Relaxed surfaces of Hf4TaN4 (I4/m)

Miller indices refer to the conventional cell with roughly a = 7.0 Å, c = 4.5 Å. A slab's termination, or an adsorbate's site, needn't be the most stable one. Unless it was free, the lattice is the bulk crystal's, which may come from another functional.

A (001) slab (20 Hf, 20 N and 5 Ta atoms), relaxed in PBEsol:
45
Lattice="6.9844 0 0 0 6.9844 0 0 0 24.0775" pbc="T T F"
N 4.889 0.702 7.433
N 0.702 2.096 7.433
N 6.283 4.889 7.433
N 2.096 6.283 7.433
Ta 0 0 7.632
Hf 2.742 1.336 7.6
Hf 5.648 2.742 7.6
Hf 1.336 4.243 7.6
Hf 4.243 5.648 7.6
Hf 4.905 0.685 9.8
N 2.82 1.407 9.767
Hf 0.685 2.079 9.8
N 5.578 2.82 9.767
Ta 3.492 3.492 9.771
N 1.407 4.165 9.767
Hf 6.299 4.905 9.8
N 4.165 5.578 9.767
Hf 2.079 6.299 9.8
Ta 0 0 12.039
N 4.888 0.687 12.039
Hf 2.792 1.399 12.039
N 0.687 2.096 12.039
Hf 5.586 2.792 12.039
Hf 1.399 4.192 12.039
N 6.297 4.888 12.039
Hf 4.192 5.586 12.039
N 2.096 6.297 12.039
Hf 4.905 0.685 14.277
N 2.82 1.407 14.311
Hf 0.685 2.079 14.277
N 5.578 2.82 14.311
Ta 3.492 3.492 14.306
N 1.407 4.165 14.311
Hf 6.299 4.905 14.277
N 4.165 5.578 14.311
Hf 2.079 6.299 14.277
Ta 0 0 16.446
Hf 2.742 1.336 16.477
Hf 5.648 2.742 16.477
Hf 1.336 4.243 16.477
Hf 4.243 5.648 16.477
N 4.889 0.702 16.644
N 0.702 2.096 16.644
N 6.283 4.889 16.644
N 2.096 6.283 16.644

A (310) slab (20 Hf, 20 N and 5 Ta atoms), relaxed in PBEsol:
45
Lattice="4.5388 0 0 2.2694 11.0433 0 0 0 23.8574" pbc="T T F"
N 4.539 0.055 7.393
N 4.539 4.359 7.416
N 2.269 6.608 7.398
N 4.539 8.848 7.372
Hf 2.269 4.425 7.593
Hf 4.539 6.642 7.578
Hf 2.27 8.844 7.576
Hf 4.539 10.995 7.593
Ta 4.539 2.2 7.701
Hf 2.269 2.21 9.711
N 4.539 2.193 9.746
N 2.269 4.446 9.719
Hf 4.539 4.426 9.712
Hf 2.27 6.648 9.732
N 4.539 6.637 9.698
Ta 4.538 8.832 9.717
Hf 2.269 11.027 9.725
N 4.539 11.019 9.721
N 2.269 2.221 11.914
Hf 4.539 2.211 11.937
Ta 2.269 4.417 11.929
N 2.269 6.613 11.943
Hf 4.539 6.624 11.921
N 4.539 8.827 11.905
Hf 4.539 11.042 11.888
N 4.538 0.008 11.953
Hf 2.269 8.836 11.97
Ta 0.001 0.003 14.141
Hf 2.269 2.187 14.126
N 2.269 4.388 14.138
Hf 4.539 4.409 14.145
Hf 2.269 6.624 14.146
N 4.539 6.641 14.112
N 2.269 8.859 14.136
Hf 4.539 8.851 14.133
N 4.539 2.197 14.16
Ta 4.539 6.635 16.156
Hf 4.539 2.193 16.279
Hf 2.269 4.41 16.265
Hf 2.269 8.883 16.264
Hf 4.539 11.034 16.281
N 4.539 4.476 16.442
N 2.269 2.226 16.459
N 4.539 8.78 16.465
N 2.269 11.03 16.486

A (100) slab (24 Hf, 24 N and 6 Ta atoms), relaxed in PBEsol:
54
Lattice="4.5388 0 0 0 13.9689 0 0 0 25.4766" pbc="T T F"
Ta 0 13.777 7.77
N 0 4.727 8.112
N 0 11.811 8.137
Hf 2.269 4.709 8.266
Hf 2.269 11.824 8.399
N 2.269 2.787 8.844
N 2.269 9.744 8.786
Hf 0 2.745 8.85
Hf 0 9.813 9.001
Hf 2.269 0.728 9.539
N 0 0.654 9.626
N 0 7.712 9.551
Hf 2.269 7.808 9.625
Hf 0 5.627 10.14
N 2.269 5.586 10.175
Hf 0 12.551 10.378
N 2.269 12.567 10.398
Ta 2.269 3.46 10.985
Ta 2.269 10.478 11.052
Hf 0 1.38 11.685
N 2.269 1.392 11.674
Hf 0 8.406 11.726
N 2.269 8.355 11.655
Hf 2.269 6.24 12.253
N 0 6.293 12.328
N 0 13.297 12.448
Hf 2.269 13.269 12.43
Hf 0 4.192 13.046
N 2.269 4.164 13.028
N 2.269 11.168 13.149
Hf 0 11.221 13.223
N 0 2.1 13.802
Hf 2.269 2.112 13.792
N 0 9.106 13.822
Hf 2.269 9.055 13.75
Ta 0 6.983 14.425
Ta 0 0.032 14.491
N 0 4.894 15.078
Hf 2.269 4.91 15.099
Hf 2.269 11.834 15.337
N 0 11.875 15.301
Hf 0 2.764 15.938
N 2.269 2.838 15.851
Hf 0 9.653 15.852
N 2.269 9.749 15.926
Hf 2.269 7.648 16.476
N 0 0.705 16.633
Hf 2.269 0.747 16.626
N 0 7.718 16.691
Hf 0 5.637 17.078
Hf 0 12.752 17.211
N 2.269 5.65 17.34
N 2.269 12.734 17.364
Ta 2.269 3.684 17.707
